Relaxed surfaces of Nb2TcMoB6 (Amm2)

Miller indices refer to the conventional cell with roughly a = 3.0 Å, b = 3.3 Å, c = 18.9 Å. A slab's termination, or an adsorbate's site, needn't be the most stable one. Unless it was free, the lattice is the bulk crystal's, which may come from another functional.

A (001) slab (24 B, 4 Mo, 8 Nb and 4 Tc atoms), relaxed in r2SCAN with the first 20 atoms held:
40
Lattice="3.2804 0 0 0 6.1422 0 0 0 31.918" pbc="T T F"
B 1.64 1.536 11.609
B 1.64 4.607 11.609
Nb 0 0 12.532
Nb 0 3.071 12.532
B 1.64 1.536 13.439
B 1.64 4.607 13.439
B 1.64 0 14.444
B 1.64 3.071 14.444
Mo 0 1.536 15.009
Mo 0 4.607 15.009
Tc 1.64 0 16.909
Tc 1.64 3.071 16.909
B 0 1.536 17.416
B 0 4.607 17.416
B 0 0 18.4
B 0 3.071 18.4
Nb 1.64 1.536 19.321
Nb 1.64 4.607 19.321
B 0 0 20.232
B 0 3.071 20.232
Tc 0 0 7.47
Tc 0 3.071 7.47
B 1.64 1.536 7.813
B 1.64 4.607 7.813
B 1.64 0 8.868
B 1.64 3.071 8.868
Nb 0 1.536 9.806
Nb 0 4.607 9.806
B 1.64 0 10.704
B 1.64 3.071 10.704
B 0 1.536 21.135
B 0 4.607 21.135
Nb 1.64 0 22.047
Nb 1.64 3.071 22.047
B 0 1.536 22.982
B 0 4.607 22.982
B 0 0 24.029
B 0 3.071 24.029
Mo 1.64 1.536 24.46
Mo 1.64 4.607 24.46

A (113) slab (60 B, 10 Mo, 20 Nb and 10 Tc atoms), relaxed in r2SCAN with the first 32 atoms held:
100
Lattice="8.9873 0 0 -0.9015 10.0956 0 0 0 24.2254" pbc="T T F"
Tc 0.296 6.914 10.325
Tc 4.79 6.914 10.325
B 2.395 0.325 10.375
B 6.888 0.325 10.375
B 2.543 7.392 10.494
B 7.036 7.392 10.494
B 2.395 3.844 11.618
B 6.888 3.844 11.618
B 3.444 0.797 11.73
B 7.938 0.797 11.73
Mo 0.148 4.376 11.806
Mo 4.642 4.376 11.806
B 3.592 7.947 11.879
B 8.086 7.947 11.879
Nb 1.197 1.666 12.038
Nb 5.691 1.666 12.038
Nb 1.345 8.815 12.185
Nb 5.839 8.815 12.185
B 3.444 2.522 12.34
B 7.938 2.522 12.34
Tc 2.395 6.167 12.439
Tc 6.888 6.167 12.439
B 3.592 9.674 12.489
B 8.086 9.674 12.489
B 0.148 6.645 12.608
B 4.642 6.645 12.608
B 0 3.097 13.732
B 4.494 3.097 13.732
B 1.049 0.05 13.844
B 5.543 0.05 13.844
Mo 2.247 3.629 13.92
Mo 6.741 3.629 13.92
B 3.629 2.287 7.526
B 8.122 2.287 7.526
B 2.591 5.355 7.492
B 7.085 5.355 7.492
B 3.652 3.975 7.692
B 8.145 3.975 7.692
B -0.674 9.428 7.717
B 3.819 9.428 7.717
Mo 0.349 5.865 7.833
Mo 4.843 5.865 7.833
Nb 1.404 3.161 7.873
Nb 5.897 3.161 7.873
Nb 2.482 0.2 8.042
Nb 6.975 0.2 8.042
B 0.246 1.055 8.021
B 4.74 1.055 8.021
B 0.428 8.204 8.219
B 4.921 8.204 8.219
Tc 2.684 7.564 8.329
Tc 7.178 7.564 8.329
B 0.267 4.558 9.546
B 4.761 4.558 9.546
B 1.292 1.53 9.588
B 5.786 1.53 9.588
Mo 2.549 5.109 9.759
Mo 7.043 5.109 9.759
B 1.467 8.723 9.784
B 5.961 8.723 9.784
Nb 3.56 2.385 9.917
Nb 8.053 2.385 9.917
Nb -0.768 9.589 10.101
Nb 3.726 9.589 10.101
B 1.314 3.234 10.202
B 5.807 3.234 10.202
B 1.196 7.237 14.022
B 5.69 7.237 14.022
Nb 3.306 0.909 14.137
Nb 7.8 0.909 14.137
Nb 3.469 8.102 14.302
Nb 7.963 8.102 14.302
B 1.082 1.768 14.444
B 5.576 1.768 14.444
Tc -0.098 5.397 14.464
Tc 4.396 5.397 14.464
B 1.24 8.953 14.628
B 5.733 8.953 14.628
B 2.24 5.967 14.677
B 6.734 5.967 14.677
B 2.129 2.292 16.026
B 6.623 2.292 16.026
Mo -0.102 2.962 15.96
Mo 4.392 2.962 15.96
Nb 0.952 0.188 16.188
Nb 5.445 0.188 16.188
B 2.288 9.431 16.196
B 6.781 9.431 16.196
Tc 2.205 4.673 16.31
Tc 6.699 4.673 16.31
Nb 1.115 7.334 16.349
Nb 5.608 7.334 16.349
B 3.229 1.061 16.519
B 7.722 1.061 16.519
B 3.374 6.52 16.564
B 7.868 6.52 16.564
B -0.024 5.17 16.716
B 4.47 5.17 16.716
B 3.388 8.206 16.697
B 7.882 8.206 16.697

A (017) slab (60 B, 10 Mo, 20 Nb and 10 Tc atoms), relaxed in r2SCAN with the first 32 atoms held:
100
Lattice="6.1422 0 0 -3.0711 14.9143 0 0 0 24.0082" pbc="T T F"
B 1.536 0.287 10.248
B 4.607 0.287 10.248
B 0 10.934 10.242
B 3.071 10.934 10.242
B 0 4.622 10.337
B 3.071 4.622 10.337
B -1.536 7.781 11.577
B 1.536 7.781 11.577
B 1.536 1.454 11.656
B 4.607 1.454 11.656
B 0 12.103 11.652
B 3.071 12.103 11.652
Mo 1.536 3.719 11.819
Mo 4.607 3.719 11.819
Nb -1.536 10.26 11.998
Nb 1.536 10.26 11.998
Nb 0 14.527 12.005
Nb 3.071 14.527 12.005
Tc 0 6.195 12.234
Tc 3.071 6.195 12.234
B 0 8.409 12.335
B 3.071 8.409 12.335
B -1.536 12.676 12.342
B 1.536 12.676 12.342
B 0 2.096 12.431
B 3.071 2.096 12.431
B 1.536 5.255 13.671
B 4.607 5.255 13.671
B 0 9.578 13.745
B 3.071 9.578 13.745
B -1.536 13.843 13.75
B 1.536 13.843 13.75
B 1.536 6.263 7.383
B 4.607 6.263 7.383
B 0 2.067 7.516
B 3.071 2.067 7.516
B -1.535 12.706 7.513
B 1.535 12.706 7.512
B 0 6.861 7.636
B 3.071 6.861 7.635
B 0 13.33 7.69
B 3.071 13.329 7.688
B 1.536 2.666 7.807
B 4.607 2.665 7.805
Nb 1.535 0.219 7.887
Nb 4.607 0.219 7.887
Nb 0 4.485 7.872
Nb 3.071 4.486 7.872
Mo -1.536 8.496 7.854
Mo 1.536 8.496 7.854
Tc 0 11.074 8.112
Tc 3.071 11.074 8.112
B -1.535 10.3 9.514
B 1.536 10.3 9.514
B 1.536 3.973 9.589
B 4.607 3.973 9.589
B 0 14.6 9.596
B 3.071 14.6 9.596
Mo 1.535 6.3 9.684
Mo 4.606 6.3 9.684
Nb 0 2.095 9.903
Nb 3.071 2.095 9.903
Nb -1.535 12.772 9.929
Nb 1.536 12.772 9.929
Tc 0 8.711 10.049
Tc 3.071 8.711 10.049
Mo 1.536 1.245 13.953
Mo 4.607 1.245 13.953
Nb -1.536 7.759 14.09
Nb 1.536 7.759 14.09
Nb 0 12.007 14.084
Nb 3.071 12.007 14.084
Tc 0.001 3.593 14.31
Tc 3.072 3.593 14.31
B 0 5.889 14.433
B 3.071 5.889 14.433
B -1.536 10.171 14.416
B 1.535 10.171 14.416
B 0 14.458 14.475
B 3.071 14.458 14.475
Mo -1.536 13.709 15.97
Mo 1.535 13.709 15.97
Tc 0 1.323 16.086
Tc 3.071 1.323 16.086
Nb 1.536 5.289 16.118
Nb 4.607 5.289 16.118
B 0 7.12 16.093
B 3.071 7.12 16.093
Nb 0 9.566 16.104
Nb 3.071 9.566 16.104
B -1.536 11.384 16.233
B 1.536 11.385 16.233
B 1.536 2.905 16.261
B 4.607 2.905 16.261
B -1.536 7.728 16.46
B 1.536 7.728 16.46
B 0 12.019 16.491
B 3.071 12.019 16.491
B 0 3.537 16.562
B 3.071 3.537 16.562

A (111) slab (60 B, 10 Mo, 20 Nb and 10 Tc atoms), relaxed in r2SCAN with the first 34 atoms held:
100
Lattice="8.9873 0 0 -3.2963 9.5848 0 0 0 25.4787" pbc="T T F"
B 2.099 3 11.061
B 6.593 3 11.061
Mo -0.148 3.56 11.127
Mo 4.346 3.56 11.127
Tc 2.099 5.447 11.35
Tc 6.593 5.447 11.35
B -0.148 5.95 11.409
B 4.346 5.95 11.409
B 3.148 0.053 11.843
B 7.642 0.053 11.843
Nb 0.902 0.969 11.951
Nb 5.395 0.969 11.951
B 3.148 1.869 12.057
B 7.642 1.869 12.057
B 0.902 6.797 12.637
B 5.395 6.797 12.637
Nb -1.345 7.712 12.745
Nb 3.148 7.712 12.745
B 0.902 8.616 12.852
B 5.395 8.616 12.852
B -0.296 2.737 13.288
B 4.198 2.737 13.288
Mo 1.951 3.298 13.354
Mo 6.445 3.298 13.354
Tc -0.296 5.185 13.576
Tc 4.198 5.185 13.576
B 1.951 5.688 13.636
B 6.445 5.688 13.636
B -2.543 9.375 14.07
B 1.951 9.375 14.07
Nb 3 0.706 14.178
Nb 7.494 0.706 14.178
B 0.754 1.607 14.284
B 5.247 1.607 14.284
B 3.332 0.648 7.445
B 7.826 0.648 7.445
Nb 1.101 1.479 7.654
Nb 5.594 1.479 7.654
B 3.343 2.334 7.677
B 7.837 2.334 7.677
B 1.134 9.074 8.127
B 5.628 9.074 8.127
B 1.112 7.334 8.256
B 5.606 7.334 8.256
Nb -1.128 8.253 8.38
Nb 3.366 8.253 8.38
B -0.058 3.301 8.651
B 4.435 3.301 8.651
Mo 2.197 3.816 8.985
Mo 6.691 3.816 8.985
B 2.219 6.223 9.011
B 6.713 6.223 9.011
Tc -0.009 5.651 9.251
Tc 4.485 5.651 9.251
B 0.988 0.309 9.619
B 5.482 0.309 9.619
Nb 3.258 1.199 9.771
Nb 7.751 1.199 9.771
B 0.994 2.101 9.85
B 5.488 2.101 9.85
B -1.233 7.085 10.416
B 3.26 7.085 10.416
Nb 1.027 7.998 10.545
Nb 5.52 7.998 10.545
B -1.219 8.872 10.619
B 3.275 8.872 10.619
B -1.516 6.572 14.881
B 2.978 6.572 14.881
Nb 0.76 7.478 14.964
Nb 5.254 7.478 14.964
B -1.473 8.386 15.094
B 3.021 8.386 15.094
B 1.81 2.428 15.467
B 6.303 2.428 15.467
Mo -0.491 3.079 15.521
Mo 4.003 3.079 15.521
Tc 1.671 4.884 15.738
Tc 6.165 4.884 15.738
B -0.493 5.473 15.791
B 4.001 5.473 15.791
Nb 0.626 0.466 16.413
Nb 5.12 0.466 16.413
B -0.427 9.125 16.446
B 4.067 9.125 16.446
B 2.892 1.279 16.724
B 7.386 1.279 16.724
Nb -1.594 7.175 17.134
Nb 2.9 7.175 17.134
B 0.682 8.112 17.274
B 5.176 8.112 17.274
Mo 1.722 2.952 17.58
Mo 6.216 2.952 17.58
B 0.671 6.468 17.59
B 5.165 6.468 17.59
B -0.511 2.27 17.664
B 3.983 2.27 17.664
Tc -0.496 4.616 17.684
Tc 3.998 4.616 17.684
B 1.751 5.194 18.012
B 6.244 5.194 18.012
